Relaxed structures from a DFT study of an adatom of O on free-standing monolayer TiS3

They can include metastable forms and reference structures, such as a clean host or a free molecule. Learned potentials proposed many of the starting structures, and made any amorphous part.

A slab (OS144Ti48, charge +2), relaxed in r2SCAN+rVV10:
193
Lattice="20.407 0 0 0 20.027 0 0 0 22" pbc="T T F"
S 3.417 1.52 7.032
S 13.597 1.517 7.035
S 3.409 18.496 7.033
S 13.59 18.493 7.03
S 16.995 18.52 7.05
S 0.008 1.488 7.059
S 6.811 1.496 7.053
S 10.204 1.497 7.052
S 17.006 1.486 7.06
S 0.001 3.521 7.069
S 6.811 3.53 7.053
S 10.203 3.53 7.053
S 13.603 3.548 7.063
S 17.013 3.519 7.07
S 3.413 3.552 7.064
S -0.001 6.491 7.108
S 3.394 6.502 7.092
S 6.802 6.498 7.084
S 10.211 6.497 7.085
S 13.618 6.499 7.095
S 17.012 6.49 7.109
S -0.001 8.523 7.109
S 3.395 8.533 7.102
S 6.803 8.529 7.086
S 10.212 8.529 7.087
S 13.619 8.53 7.102
S 17.015 8.521 7.109
S 3.389 11.485 7.101
S 6.797 11.487 7.086
S 10.206 11.486 7.085
S 13.614 11.482 7.1
S 17.011 11.489 7.111
S 20.4 11.491 7.111
S 3.391 13.516 7.093
S 6.798 13.518 7.085
S 10.207 13.517 7.085
S 13.614 13.512 7.091
S 17.01 13.52 7.104
S 20.402 13.522 7.105
S -0.001 16.49 7.066
S 3.408 16.465 7.064
S 6.805 16.485 7.054
S 10.195 16.485 7.053
S 13.591 16.461 7.059
S 17.004 16.486 7.062
S 0.005 18.523 7.053
S 6.804 18.519 7.051
S 10.197 18.518 7.052
Ti 1.724 2.52 8.545
Ti 15.294 2.515 8.548
Ti 1.716 17.495 8.545
Ti 11.886 17.494 8.55
Ti 15.283 17.489 8.54
Ti 18.703 17.52 8.545
Ti 5.123 2.519 8.551
Ti 8.508 2.512 8.553
Ti 11.893 2.519 8.551
Ti 18.711 2.487 8.559
Ti 1.699 7.508 8.602
Ti 5.104 7.512 8.585
Ti 8.507 7.512 8.58
Ti 11.909 7.511 8.586
Ti 15.314 7.508 8.604
Ti 18.71 7.503 8.608
Ti 1.694 12.508 8.602
Ti 5.099 12.504 8.585
Ti 8.502 12.503 8.58
Ti 11.905 12.502 8.585
Ti 15.31 12.507 8.601
Ti 18.706 12.512 8.609
Ti 5.116 17.497 8.55
Ti 8.501 17.505 8.554
S 1.835 20.025 9.333
S 15.172 20.017 9.33
S 5.121 20.022 9.43
S 8.504 20.023 9.438
S 11.886 20.022 9.428
S 1.702 4.991 9.483
S 5.108 5.004 9.472
S 8.508 5.003 9.468
S 11.907 5.003 9.473
S 15.313 4.988 9.485
S 18.71 4.978 9.493
S 1.695 10.007 9.506
S 5.099 10.008 9.493
S 8.504 10.007 9.486
S 11.909 10.007 9.493
S 15.314 10.005 9.506
S 18.708 10.008 9.511
S 1.693 15.029 9.486
S 5.102 15.012 9.473
S 8.501 15.012 9.47
S 11.9 15.01 9.472
S 15.308 15.023 9.482
S 18.705 15.038 9.492
S 18.703 19.998 9.457
S 0.002 2.462 10.34
S 3.416 2.498 10.323
S 6.81 2.499 10.328
S 10.204 2.498 10.328
S 13.597 2.498 10.323
S 17.013 2.458 10.342
S 3.412 17.522 10.321
S 6.804 17.52 10.327
S 10.198 17.519 10.327
S 13.591 17.518 10.32
S 17.003 17.551 10.335
S 20.399 17.555 10.34
S 3.406 7.5 10.362
S 6.807 7.504 10.352
S 10.206 7.503 10.353
S 13.607 7.499 10.363
S 17.015 7.489 10.383
S 20.405 7.489 10.382
S 3.401 12.516 10.361
S 6.803 12.511 10.352
S 10.202 12.51 10.352
S 13.604 12.514 10.361
S 17.009 12.526 10.381
S 20.403 12.527 10.381
Ti 0.253 0.001 10.987
Ti 16.75 20.016 10.988
Ti 3.488 0.001 11.205
Ti 3.418 5 11.246
Ti 6.812 5.006 11.241
Ti 10.204 5.006 11.242
Ti 13.599 4.997 11.249
Ti 3.404 15.017 11.247
Ti 6.804 15.011 11.242
Ti 10.198 15.011 11.241
Ti 13.597 15.016 11.245
Ti 6.824 20.024 11.217
Ti 10.183 20.023 11.216
Ti 13.517 20.024 11.203
Ti 0.016 4.976 11.257
Ti 16.996 4.972 11.26
Ti 0.001 10.011 11.281
Ti 3.403 10.008 11.267
Ti 6.805 10.008 11.258
Ti 10.204 10.007 11.258
Ti 13.606 10.008 11.268
Ti 17.008 10.01 11.281
Ti 17.002 15.036 11.264
Ti 20.405 15.038 11.266
S 15.33 1.014 12.641
S 1.703 19.001 12.636
S 18.717 19.932 12.637
S 1.669 1.007 12.673
S 5.112 1.015 12.721
S 8.504 1.013 12.719
S 11.896 1.013 12.72
S 18.719 3.874 12.687
S 5.116 3.982 12.738
S 8.508 3.984 12.737
S 11.901 3.98 12.739
S 1.708 6.004 12.742
S 5.108 6.014 12.744
S 8.507 6.016 12.742
S 11.905 6.012 12.746
S 15.303 6.008 12.737
S 1.703 14.008 12.741
S 5.102 14.004 12.744
S 8.501 14 12.741
S 11.899 14.002 12.743
S 15.298 14.012 12.746
S 5.105 16.036 12.738
S 8.501 16.032 12.738
S 11.897 16.034 12.737
S 18.703 16.135 12.706
S 5.119 19.005 12.714
S 8.503 19.004 12.715
S 11.886 19.003 12.713
S 15.305 19.012 12.658
S 1.721 3.972 12.756
S 15.299 3.976 12.768
S 18.707 5.909 12.812
S 1.706 8.991 12.769
S 5.106 8.993 12.76
S 8.504 8.992 12.755
S 11.902 8.992 12.759
S 15.303 8.994 12.774
S 18.709 8.99 12.775
S 1.708 11.024 12.773
S 5.108 11.025 12.758
S 8.505 11.024 12.754
S 11.902 11.024 12.759
S 15.301 11.027 12.769
S 18.708 11.026 12.777
S 18.703 14.099 12.811
S 1.707 16.04 12.764
S 15.294 16.044 12.755
S 18.778 1.053 14.315
O 17.472 1.098 14.97

A slab (OS144Ti48, charge +2), relaxed in rev-vdW-DF2:
193
Lattice="20.3789 0 0 0 19.9702 0 0 0 22" pbc="T T F"
S 0.008 1.465 7.034
S 3.413 1.499 7.001
S 6.803 1.474 7.023
S 10.19 1.474 7.023
S 13.579 1.494 7.006
S 16.984 1.463 7.036
S 0 3.52 7.04
S 6.802 3.53 7.023
S 10.19 3.53 7.024
S 13.586 3.547 7.038
S 16.99 3.517 7.042
S 3.409 3.552 7.037
S -0.001 16.428 7.033
S 3.401 16.405 7.035
S 6.794 16.424 7.024
S 10.178 16.423 7.023
S 13.569 16.4 7.031
S 16.976 16.425 7.029
S 0.001 18.484 7.026
S 3.402 18.458 7.003
S 6.792 18.48 7.02
S 10.18 18.479 7.02
S 13.568 18.454 6.998
S 16.97 18.48 7.023
S -0.001 6.454 7.08
S 3.39 6.466 7.062
S 6.793 6.462 7.055
S 10.197 6.461 7.056
S 13.6 6.463 7.066
S 16.989 6.453 7.081
S 0 8.508 7.078
S 3.392 8.519 7.073
S 6.795 8.515 7.057
S 10.199 8.515 7.058
S 13.602 8.515 7.073
S 16.992 8.507 7.079
S 3.382 11.437 7.07
S 6.785 11.438 7.056
S 10.188 11.437 7.055
S 13.592 11.433 7.069
S 16.985 11.44 7.08
S 20.369 11.442 7.08
S 3.384 13.49 7.062
S 6.787 13.492 7.055
S 10.191 13.491 7.055
S 13.594 13.486 7.06
S 16.984 13.494 7.073
S 20.372 13.496 7.074
Ti 1.721 2.508 8.518
Ti 5.116 2.507 8.522
Ti 8.496 2.5 8.523
Ti 11.877 2.507 8.522
Ti 15.275 2.502 8.523
Ti 18.686 2.477 8.535
Ti 8.488 12.466 8.55
Ti 1.71 17.447 8.517
Ti 5.105 17.448 8.52
Ti 11.867 17.446 8.519
Ti 15.26 17.44 8.511
Ti 8.486 17.455 8.523
Ti 18.674 17.465 8.514
Ti 1.697 7.484 8.573
Ti 5.097 7.488 8.556
Ti 8.496 7.486 8.55
Ti 11.894 7.486 8.557
Ti 15.294 7.482 8.576
Ti 18.684 7.478 8.579
Ti 1.689 12.471 8.572
Ti 5.089 12.467 8.555
Ti 11.887 12.465 8.554
Ti 15.287 12.469 8.571
Ti 18.677 12.475 8.579
S 1.831 19.966 9.306
S 15.15 19.957 9.304
S 5.103 4.988 9.443
S 8.497 4.986 9.44
S 11.892 4.986 9.445
S 5.092 14.967 9.443
S 8.486 14.968 9.44
S 11.88 14.965 9.442
S 18.675 19.936 9.433
S 5.111 19.962 9.401
S 8.49 19.963 9.408
S 11.869 19.962 9.399
S 1.701 4.977 9.455
S 15.294 4.973 9.458
S 18.685 4.965 9.465
S 1.692 9.977 9.475
S 5.092 9.977 9.463
S 8.492 9.976 9.457
S 11.892 9.976 9.464
S 15.291 9.975 9.476
S 18.681 9.977 9.481
S 1.688 14.982 9.456
S 15.283 14.976 9.452
S 18.676 14.988 9.461
S 0.003 2.46 10.322
S 3.412 2.489 10.305
S 6.8 2.489 10.309
S 10.19 2.488 10.309
S 13.579 2.489 10.306
S 16.989 2.455 10.327
S 3.402 7.477 10.342
S 6.798 7.481 10.333
S 10.192 7.48 10.333
S 13.589 7.476 10.344
S 3.394 12.477 10.34
S 6.791 12.473 10.331
S 10.186 12.472 10.331
S 13.582 12.475 10.34
S 3.405 17.469 10.302
S 6.792 17.468 10.307
S 10.181 17.467 10.307
S 13.569 17.465 10.3
S 16.977 17.49 10.314
S 20.369 17.495 10.32
S -0.001 7.468 10.362
S 16.992 7.467 10.363
S 16.982 12.487 10.36
S 20.373 12.488 10.361
Ti 0.252 19.967 10.978
Ti 16.725 19.956 10.981
Ti 0.016 4.957 11.24
Ti 3.413 4.982 11.227
Ti 6.804 4.988 11.223
Ti 10.192 4.987 11.224
Ti 13.583 4.979 11.231
Ti 16.976 4.953 11.244
Ti 3.398 9.977 11.247
Ti 6.795 9.977 11.238
Ti 10.189 9.976 11.238
Ti 13.586 9.977 11.248
Ti 3.396 14.974 11.227
Ti 6.791 14.968 11.221
Ti 10.181 14.967 11.221
Ti 13.575 14.972 11.225
Ti 16.975 14.994 11.244
Ti 20.373 14.996 11.246
Ti 3.48 19.968 11.19
Ti 6.813 19.965 11.2
Ti 10.167 19.964 11.2
Ti 13.498 19.964 11.187
Ti 0 9.981 11.26
Ti 16.984 9.98 11.261
S 15.3 1.02 12.631
S 1.704 18.928 12.623
S 15.278 18.939 12.646
S 18.689 19.891 12.593
S 1.672 1.013 12.662
S 5.106 1.024 12.703
S 8.49 1.022 12.702
S 11.875 1.021 12.702
S 18.696 3.846 12.676
S 1.723 3.943 12.737
S 5.111 3.954 12.72
S 8.498 3.955 12.72
S 11.886 3.951 12.722
S 1.706 5.998 12.725
S 5.102 6.008 12.724
S 8.496 6.01 12.723
S 11.889 6.006 12.727
S 15.283 6.002 12.72
S 1.702 8.949 12.748
S 11.884 8.95 12.74
S 5.098 8.951 12.74
S 8.491 8.95 12.736
S 5.1 11.005 12.738
S 8.492 11.004 12.734
S 11.884 11.004 12.74
S 5.092 13.948 12.723
S 8.486 13.944 12.72
S 11.88 13.947 12.722
S 1.697 13.951 12.719
S 15.274 13.956 12.723
S 1.703 16.005 12.747
S 5.095 16.002 12.718
S 8.486 15.999 12.719
S 11.878 16.001 12.718
S 15.268 16.009 12.737
S 18.674 16.108 12.685
S 5.112 18.934 12.698
S 8.49 18.933 12.697
S 11.867 18.931 12.696
S 15.277 3.948 12.752
S 18.682 5.905 12.79
S 15.281 8.952 12.754
S 18.682 8.951 12.756
S 1.705 11.003 12.754
S 15.279 11.007 12.75
S 18.682 11.008 12.755
S 18.673 14.049 12.794
S 18.741 1.016 14.35
O 17.415 1.032 15.002

A slab (OS144Ti48, charge +1, net moment 1 μB), relaxed in r2SCAN+rVV10:
193
Lattice="20.407 0 0 0 20.027 0 0 0 22" pbc="T T F"
S 0.006 1.481 6.999
S 3.411 1.502 6.992
S 6.805 1.484 7.012
S 10.2 1.484 7.011
S 13.594 1.503 6.992
S 16.999 1.481 6.999
S -0.001 3.515 7.021
S 3.408 3.535 7.019
S 6.806 3.518 7.011
S 10.2 3.519 7.011
S 13.599 3.536 7.017
S 17.007 3.515 7.021
S 3.393 6.489 7.041
S 6.799 6.487 7.036
S 10.207 6.488 7.035
S 13.612 6.49 7.041
S 3.391 8.521 7.049
S 6.799 8.52 7.036
S 10.207 8.52 7.036
S 13.614 8.522 7.049
S 3.393 11.477 7.048
S 6.8 11.48 7.036
S 10.207 11.481 7.036
S 13.613 11.478 7.048
S 3.393 13.509 7.04
S 6.799 13.513 7.034
S 10.207 13.514 7.035
S 13.613 13.51 7.04
S 17.01 13.515 7.05
S 0.001 16.482 7.007
S 3.413 16.462 7.011
S 6.809 16.482 7.01
S 10.198 16.482 7.01
S 13.593 16.463 7.012
S 17.004 16.481 7.009
S 0.009 18.516 6.995
S 3.415 18.495 6.985
S 6.808 18.516 7.008
S 10.199 18.517 7.009
S 13.591 18.496 6.987
S 16.996 18.515 6.995
S 17.009 6.483 7.051
S 20.403 6.482 7.051
S 17.011 8.515 7.057
S 20.402 8.515 7.058
S 17.01 11.483 7.056
S 20.402 11.483 7.055
S 20.403 13.515 7.05
Ti 1.715 2.502 8.499
Ti 5.114 2.504 8.51
Ti 8.503 2.5 8.513
Ti 11.892 2.505 8.509
Ti 15.29 2.503 8.499
Ti 18.705 2.475 8.5
Ti 5.1 7.503 8.537
Ti 8.503 7.503 8.532
Ti 11.906 7.503 8.537
Ti 1.696 12.501 8.549
Ti 5.1 12.498 8.536
Ti 8.503 12.498 8.532
Ti 11.906 12.498 8.536
Ti 15.31 12.502 8.55
Ti 1.718 17.49 8.492
Ti 5.116 17.494 8.506
Ti 8.504 17.501 8.512
Ti 11.892 17.495 8.508
Ti 15.289 17.491 8.494
Ti 18.706 17.515 8.492
Ti 1.696 7.497 8.551
Ti 15.31 7.498 8.551
Ti 18.706 7.494 8.556
Ti 18.706 12.504 8.555
S 1.807 20.014 9.301
S 15.204 20.012 9.301
S 1.696 4.981 9.431
S 5.103 4.995 9.422
S 8.503 4.995 9.419
S 11.903 4.996 9.422
S 15.309 4.981 9.43
S 18.706 4.968 9.438
S 1.694 9.999 9.449
S 5.098 10 9.437
S 8.503 10.001 9.432
S 11.907 10.001 9.438
S 15.312 10 9.449
S 1.697 15.017 9.427
S 5.104 15.006 9.421
S 8.503 15.007 9.419
S 11.902 15.006 9.421
S 15.309 15.017 9.427
S 18.706 15.03 9.432
S 5.116 20.014 9.388
S 8.503 20.015 9.398
S 11.892 20.015 9.388
S 18.704 20.006 9.381
S 18.706 9.999 9.453
S 3.405 2.487 10.279
S 6.804 2.49 10.285
S 10.202 2.49 10.285
S 13.6 2.488 10.278
S 17.013 2.452 10.291
S 20.398 2.451 10.29
S 3.401 7.492 10.311
S 6.803 7.497 10.303
S 10.203 7.497 10.303
S 13.604 7.493 10.311
S 17.01 7.481 10.327
S 20.402 7.48 10.327
S 3.401 12.508 10.31
S 6.803 12.504 10.303
S 10.203 12.504 10.303
S 13.605 12.508 10.31
S 17.01 12.519 10.325
S 20.402 12.518 10.325
S 3.408 17.513 10.272
S 6.804 17.513 10.283
S 10.202 17.514 10.283
S 13.598 17.514 10.274
S 17.008 17.542 10.279
S 20.405 17.541 10.275
Ti 0.188 20.019 10.973
Ti 16.81 20.02 10.981
Ti 3.459 -0.001 11.157
Ti 0.001 4.967 11.208
Ti 3.406 4.992 11.194
Ti 6.806 4.999 11.19
Ti 10.201 4.999 11.19
Ti 13.6 4.991 11.195
Ti 17.002 4.967 11.208
Ti -0.001 10.001 11.221
Ti 3.401 10.001 11.21
Ti 6.803 10.001 11.203
Ti 10.203 10.001 11.203
Ti 13.605 10.001 11.211
Ti 17.007 10.001 11.221
Ti -0.002 15.037 11.205
Ti 3.404 15.011 11.191
Ti 6.805 15.005 11.19
Ti 10.202 15.006 11.19
Ti 13.602 15.012 11.192
Ti 17.007 15.038 11.206
Ti 6.816 20.022 11.173
Ti 10.192 20.021 11.173
Ti 13.55 20.024 11.16
S 1.622 0.999 12.638
S 15.365 1.008 12.616
S 18.707 3.874 12.65
S 1.716 18.995 12.594
S 15.298 19.007 12.613
S 18.718 19.737 12.582
S 5.088 1.008 12.68
S 8.502 1.008 12.679
S 11.914 1.008 12.679
S 1.715 3.962 12.704
S 5.11 3.973 12.687
S 8.504 3.977 12.687
S 11.897 3.973 12.687
S 15.294 3.968 12.712
S 1.699 5.996 12.694
S 5.1 6.006 12.695
S 8.503 6.01 12.692
S 11.905 6.006 12.695
S 15.304 6.001 12.689
S 1.704 8.983 12.713
S 5.105 8.984 12.705
S 8.503 8.985 12.701
S 11.901 8.984 12.704
S 15.302 8.986 12.716
S 18.706 8.982 12.716
S 1.704 11.017 12.715
S 5.105 11.018 12.704
S 8.503 11.018 12.701
S 11.901 11.018 12.705
S 15.302 11.02 12.713
S 18.706 11.018 12.719
S 1.701 14.003 12.685
S 5.102 13.996 12.691
S 8.503 13.993 12.691
S 11.905 13.996 12.691
S 15.305 14.007 12.69
S 18.707 14.09 12.743
S 1.707 16.036 12.706
S 5.105 16.029 12.687
S 8.503 16.027 12.688
S 11.901 16.029 12.688
S 15.298 16.04 12.702
S 18.707 16.129 12.655
S 5.118 18.999 12.661
S 8.505 18.999 12.669
S 11.891 18.998 12.663
S 18.704 5.912 12.753
S 18.842 0.791 14.386
O 17.51 0.863 15.015

A slab (OS144Ti48, charge +1, net moment 1 μB), relaxed in rev-vdW-DF2:
193
Lattice="20.3789 0 0 0 19.9702 0 0 0 22" pbc="T T F"
S 0.005 1.465 6.991
S 3.406 1.486 6.978
S 6.796 1.468 6.997
S 10.186 1.469 6.996
S 13.576 1.487 6.978
S 16.976 1.465 6.99
S -0.001 3.521 7.009
S 3.403 3.542 7.006
S 6.797 3.525 6.997
S 10.186 3.526 6.997
S 13.581 3.542 7.005
S 16.984 3.522 7.008
S 3.389 6.46 7.028
S 6.79 6.458 7.022
S 10.193 6.458 7.022
S 13.594 6.46 7.028
S 16.986 6.453 7.038
S 20.375 6.453 7.038
S 3.386 8.514 7.036
S 6.79 8.513 7.022
S 10.193 8.513 7.022
S 13.596 8.515 7.035
S 16.987 8.508 7.044
S 20.374 8.508 7.044
S 3.388 11.435 7.035
S 6.791 11.438 7.022
S 10.192 11.438 7.022
S 13.594 11.435 7.035
S 16.987 11.44 7.042
S 20.374 11.441 7.041
S 3.388 13.489 7.027
S 6.79 13.493 7.021
S 10.193 13.493 7.021
S 13.594 13.489 7.027
S 16.986 13.495 7.037
S 20.375 13.495 7.038
S 0.002 16.426 6.993
S 3.409 16.406 6.999
S 6.799 16.425 6.996
S 10.184 16.426 6.996
S 13.574 16.406 6.999
S 16.98 16.425 6.994
S 0.008 18.483 6.985
S 3.411 18.461 6.97
S 6.799 18.482 6.993
S 10.184 18.482 6.994
S 13.571 18.461 6.971
S 16.973 18.482 6.984
Ti 1.712 2.497 8.487
Ti 5.107 2.499 8.496
Ti 8.492 2.495 8.497
Ti 11.876 2.5 8.495
Ti 15.27 2.498 8.487
Ti 18.68 2.473 8.489
Ti 1.693 7.479 8.538
Ti 5.093 7.485 8.523
Ti 8.492 7.485 8.518
Ti 11.89 7.485 8.523
Ti 15.289 7.48 8.538
Ti 18.68 7.476 8.543
Ti 1.693 12.47 8.536
Ti 5.093 12.466 8.522
Ti 8.491 12.467 8.518
Ti 11.89 12.467 8.522
Ti 15.289 12.47 8.536
Ti 18.68 12.473 8.542
Ti 1.715 17.445 8.48
Ti 5.109 17.45 8.492
Ti 15.267 17.445 8.48
Ti 8.492 17.456 8.498
Ti 11.875 17.45 8.493
Ti 18.68 17.468 8.479
S 1.806 19.96 9.289
S 15.181 19.958 9.287
S 1.694 4.972 9.418
S 5.096 4.985 9.409
S 8.491 4.985 9.405
S 11.887 4.985 9.409
S 15.288 4.972 9.418
S 18.68 4.96 9.425
S 1.692 9.975 9.435
S 5.092 9.976 9.424
S 8.491 9.976 9.419
S 11.891 9.976 9.424
S 15.291 9.975 9.435
S 18.681 9.974 9.44
S 1.695 14.977 9.414
S 5.097 14.967 9.408
S 8.491 14.968 9.406
S 11.885 14.967 9.408
S 15.287 14.976 9.414
S 18.68 14.989 9.419
S 5.109 19.961 9.375
S 8.492 19.962 9.383
S 11.876 19.962 9.373
S 18.678 19.953 9.375
S 3.401 2.484 10.277
S 6.795 2.487 10.281
S 10.188 2.487 10.281
S 13.581 2.485 10.276
S 16.989 2.454 10.292
S 20.371 2.454 10.29
S 3.397 7.475 10.308
S 6.794 7.48 10.299
S 10.189 7.48 10.3
S 13.585 7.476 10.308
S 16.987 7.464 10.325
S 20.375 7.464 10.325
S 3.397 12.475 10.307
S 6.794 12.472 10.299
S 10.189 12.472 10.3
S 13.585 12.476 10.307
S 16.987 12.486 10.323
S 20.374 12.486 10.322
S 3.404 17.467 10.269
S 6.795 17.468 10.28
S 10.187 17.468 10.28
S 13.579 17.467 10.27
S 16.983 17.49 10.275
S 20.376 17.489 10.272
Ti 0.194 19.968 10.975
Ti 16.779 19.966 10.981
Ti 3.455 0.003 11.156
Ti 6.807 -0.002 11.171
Ti 13.527 0.001 11.158
Ti 0.002 4.955 11.206
Ti 3.402 4.98 11.191
Ti 6.797 4.987 11.187
Ti 10.187 4.987 11.187
Ti 13.582 4.98 11.192
Ti 16.978 4.955 11.207
Ti -0.001 9.976 11.218
Ti 3.397 9.976 11.207
Ti 6.794 9.977 11.199
Ti 10.189 9.977 11.2
Ti 13.586 9.976 11.208
Ti 16.983 9.976 11.218
Ti -0.002 15 11.203
Ti 3.399 14.973 11.189
Ti 6.795 14.967 11.187
Ti 10.188 14.968 11.187
Ti 13.583 14.974 11.189
Ti 16.983 15 11.203
Ti 10.177 19.968 11.171
S 1.624 1.011 12.643
S 15.342 1.021 12.619
S 18.683 3.85 12.647
S 1.72 18.928 12.592
S 15.268 18.94 12.611
S 18.691 19.665 12.574
S 5.083 1.023 12.678
S 8.49 1.023 12.676
S 11.896 1.023 12.677
S 1.716 3.94 12.701
S 15.27 3.946 12.711
S 5.105 3.951 12.684
S 8.492 3.955 12.684
S 11.88 3.951 12.684
S 1.697 5.996 12.691
S 5.094 6.007 12.691
S 8.491 6.011 12.689
S 11.888 6.006 12.692
S 15.283 6.001 12.686
S 1.702 8.947 12.709
S 5.098 8.949 12.701
S 8.491 8.949 12.698
S 11.884 8.948 12.701
S 18.681 8.946 12.713
S 15.281 8.95 12.713
S 1.702 11.002 12.713
S 5.098 11.004 12.701
S 8.491 11.004 12.698
S 11.885 11.004 12.702
S 15.28 11.006 12.71
S 18.681 11.005 12.716
S 5.095 13.946 12.688
S 8.491 13.944 12.688
S 11.888 13.946 12.688
S 1.699 13.952 12.68
S 15.284 13.956 12.685
S 18.681 14.044 12.743
S 1.705 16.007 12.706
S 5.098 16.002 12.685
S 8.491 15.999 12.686
S 11.884 16.002 12.686
S 15.276 16.011 12.702
S 18.681 16.105 12.652
S 5.114 18.934 12.659
S 8.493 18.934 12.666
S 11.871 18.933 12.66
S 18.678 5.91 12.753
S 18.809 0.814 14.381
O 17.472 0.877 15.03

A slab (OS144Ti48), relaxed in rev-vdW-DF2:
193
Lattice="20.3789 0 0 0 19.9702 0 0 0 22" pbc="T T F"
S 3.403 1.46 7.528
S 6.795 1.459 7.533
S 10.186 1.459 7.533
S 13.578 1.46 7.528
S 16.984 1.455 7.542
S 20.376 1.455 7.542
S 3.4 3.518 7.531
S 6.794 3.516 7.533
S 10.188 3.516 7.533
S 13.582 3.518 7.531
S 16.988 3.511 7.54
S 20.373 3.511 7.54
S 0.001 6.451 7.527
S 3.4 6.453 7.528
S 6.795 6.453 7.532
S 10.188 6.453 7.532
S 13.582 6.453 7.528
S 16.982 6.451 7.527
S 0 8.508 7.527
S 3.4 8.51 7.528
S 6.795 8.51 7.532
S 10.188 8.51 7.532
S 13.583 8.51 7.528
S 16.983 8.508 7.527
S 0 11.448 7.53
S 3.4 11.445 7.535
S 6.794 11.446 7.536
S 10.19 11.446 7.536
S 13.584 11.445 7.535
S 16.983 11.448 7.53
S 0 13.505 7.537
S 3.401 13.502 7.533
S 6.795 13.503 7.538
S 10.189 13.503 7.538
S 13.583 13.502 7.533
S 16.984 13.505 7.537
S 6.79 16.435 7.54
S 10.193 16.435 7.54
S 3.391 18.489 7.548
S 6.791 18.492 7.542
S 10.192 18.492 7.542
S 13.593 18.489 7.548
S 3.389 16.433 7.555
S 13.593 16.433 7.554
S 16.987 16.441 7.566
S 20.374 16.441 7.566
S 16.987 18.497 7.571
S 20.376 18.497 7.571
Ti 1.706 2.492 9.028
Ti 5.098 2.489 9.033
Ti 8.491 2.488 9.034
Ti 11.884 2.489 9.033
Ti 15.276 2.492 9.028
Ti 1.701 7.481 9.026
Ti 5.096 7.482 9.031
Ti 8.491 7.482 9.033
Ti 11.886 7.482 9.031
Ti 15.282 7.481 9.025
Ti 18.681 7.48 9.028
Ti 1.701 12.472 9.031
Ti 5.095 12.474 9.037
Ti 8.492 12.473 9.037
Ti 11.888 12.474 9.037
Ti 15.283 12.472 9.031
Ti 18.681 12.473 9.036
Ti 5.094 17.463 9.044
Ti 8.491 17.462 9.039
Ti 11.889 17.463 9.044
Ti 18.68 2.481 9.052
Ti 1.698 17.46 9.061
Ti 15.285 17.46 9.061
Ti 18.681 17.469 9.074
S 1.701 4.988 9.925
S 5.097 4.985 9.926
S 8.491 4.984 9.927
S 11.885 4.985 9.926
S 15.281 4.988 9.925
S 18.68 4.982 9.93
S 1.7 9.974 9.924
S 5.097 9.977 9.927
S 8.492 9.976 9.929
S 11.887 9.977 9.927
S 15.284 9.974 9.924
S 18.681 9.977 9.924
S 1.697 14.964 9.944
S 5.095 14.968 9.937
S 8.492 14.968 9.934
S 11.889 14.968 9.937
S 15.286 14.964 9.944
S 18.681 14.976 9.949
S 1.722 19.967 9.93
S 5.096 19.961 9.933
S 8.491 19.961 9.929
S 11.886 19.962 9.933
S 15.26 19.967 9.93
S 18.68 19.956 9.973
S 0.019 2.504 10.811
S 3.402 2.491 10.811
S 6.794 2.487 10.812
S 10.188 2.487 10.812
S 13.58 2.491 10.811
S 16.963 2.504 10.811
S 0.003 7.48 10.801
S 3.397 7.481 10.806
S 6.793 7.48 10.81
S 10.189 7.48 10.81
S 13.585 7.482 10.806
S 16.979 7.48 10.801
S 0.007 12.463 10.806
S 3.397 12.471 10.813
S 6.794 12.472 10.815
S 10.19 12.472 10.815
S 13.587 12.471 10.813
S 16.976 12.463 10.806
S 0.007 17.465 10.85
S 3.402 17.465 10.83
S 6.795 17.463 10.818
S 10.188 17.463 10.818
S 13.581 17.465 10.83
S 16.976 17.465 10.85
Ti 0.072 0.04 11.707
Ti 16.91 0.04 11.707
Ti 0 4.993 11.707
Ti 3.398 4.989 11.703
Ti 6.793 4.985 11.705
Ti 10.189 4.985 11.705
Ti 13.584 4.989 11.703
Ti 16.982 4.993 11.707
Ti 0 9.972 11.703
Ti 3.396 9.975 11.703
Ti 6.793 9.976 11.706
Ti 10.19 9.976 11.706
Ti 13.587 9.975 11.703
Ti 16.984 9.972 11.703
Ti 3.395 14.962 11.718
Ti 6.793 14.965 11.712
Ti 10.19 14.965 11.712
Ti 13.588 14.962 11.718
Ti 16.986 14.95 11.73
Ti 20.376 14.95 11.73
Ti 3.415 19.961 11.719
Ti 6.798 19.956 11.709
Ti 10.184 19.956 11.709
Ti 13.567 19.961 11.719
S 18.681 13.827 13.119
S 18.68 19.014 13.148
S 1.756 1.05 13.22
S 5.12 1.022 13.208
S 8.491 1.019 13.204
S 11.862 1.022 13.208
S 15.227 1.05 13.22
S 18.681 1.113 13.162
S 1.695 3.97 13.21
S 5.091 3.959 13.205
S 8.491 3.957 13.207
S 11.89 3.959 13.205
S 15.286 3.97 13.21
S 18.68 3.969 13.217
S 1.703 6.026 13.198
S 5.097 6.015 13.204
S 8.491 6.014 13.204
S 11.885 6.015 13.204
S 15.279 6.026 13.198
S 18.68 6.03 13.197
S 5.094 8.947 13.205
S 8.492 8.947 13.207
S 11.889 8.947 13.205
S 18.681 8.913 13.174
S 1.697 8.951 13.211
S 15.286 8.952 13.211
S 1.699 11.008 13.193
S 5.094 11.003 13.205
S 8.492 11.003 13.206
S 11.889 11.003 13.205
S 15.284 11.008 13.193
S 18.681 10.97 13.241
S 1.699 13.939 13.238
S 5.097 13.936 13.216
S 8.492 13.938 13.213
S 11.886 13.936 13.216
S 15.284 13.939 13.238
S 1.706 15.996 13.208
S 5.099 15.993 13.213
S 8.492 15.994 13.211
S 11.885 15.993 13.213
S 15.278 15.996 13.208
S 5.093 18.935 13.222
S 8.491 18.932 13.215
S 11.889 18.935 13.222
S 1.679 18.961 13.238
S 15.303 18.961 13.237
S 18.681 15.865 13.335
O 18.68 18.327 14.473
